Relaxed crystal structures

HgC3N2H6Cl2 (Fddd), relaxed in r2SCAN+rVV10:
{"group": "Fddd", "origin": 2, "cell": {"a": 7.467, "b": 10.718, "c": 31.183}, "sites": [["Hg", "16g", 0.125, 0.125, 0.2913], ["C", "16e", 0.3972, 0.125, 0.125], ["C", "16f", 0.125, 0.4682, 0.125], ["C", "16g", 0.125, 0.125, 0.5705], ["N", "32h", 0.0098, 0.045, 0.6527], ["H", "32h", 0.0634, 0.3164, 0.3954], ["H", "32h", 0.0408, 0.0661, 0.5502], ["H", "32h", 0.0406, 0.3402, 0.6453], ["Cl", "32h", 0.076, 0.2971, 0.0347]]}

Tl5Hg2I4Br5 (I4/mcm), relaxed in r2SCAN+rVV10:
{"group": "I4/mcm", "cell": {"a": 8.524, "c": 30.334}, "sites": [["Tl", "4a", 0, 0, 0.25], ["Tl", "8f", 0, 0, 0.1084], ["Tl", "8h", 0.148, 0.648, 0], ["Hg", "8g", 0, 0.5, 0.1408], ["I", "16l", 0.1927, 0.6927, 0.1891], ["Br", "4c", 0, 0, 0], ["Br", "16l", 0.1583, 0.6583, 0.425]]}

PbHg2I6 (C2/m), relaxed in r2SCAN+rVV10:
{"group": "C2/m", "cell": {"a": 7.683, "b": 13.519, "c": 14.462, "beta": 91.37}, "sites": [["Pb", "4g", 0, 0.1516, 0], ["Hg", "8j", 0.1809, 0.331, 0.6871], ["I", "4i", 0.1519, 1, 0.3836], ["I", "4i", 0.1545, 1, 0.8655], ["I", "8j", 0.1374, 0.3475, 0.8794], ["I", "8j", 0.1747, 0.3426, 0.3805]]}

Hg4I7Br (P-1), relaxed in r2SCAN+rVV10:
{"group": "P-1", "cell": {"a": 8.782, "b": 8.693, "c": 12.382, "alpha": 90.04, "beta": 90.14, "gamma": 89.31}, "sites": [["Hg", "2i", 0.1249, 0.3827, 0.2529], ["Hg", "2i", 0.6271, 0.371, 0.2561], ["Hg", "2i", 0.1244, 0.8816, 0.2518], ["Hg", "2i", 0.6263, 0.8718, 0.2504], ["Br", "2i", 0.1282, 0.1298, 0.3802], ["I", "2i", 0.6348, 0.1191, 0.3973], ["I", "2i", 0.1191, 0.632, 0.3965], ["I", "2i", 0.6254, 0.6252, 0.397], ["I", "2i", 0.3765, 0.3737, 0.1128], ["I", "2i", 0.8746, 0.3746, 0.1109], ["I", "2i", 0.3744, 0.8761, 0.1098], ["I", "2i", 0.8757, 0.8762, 0.1082]]}
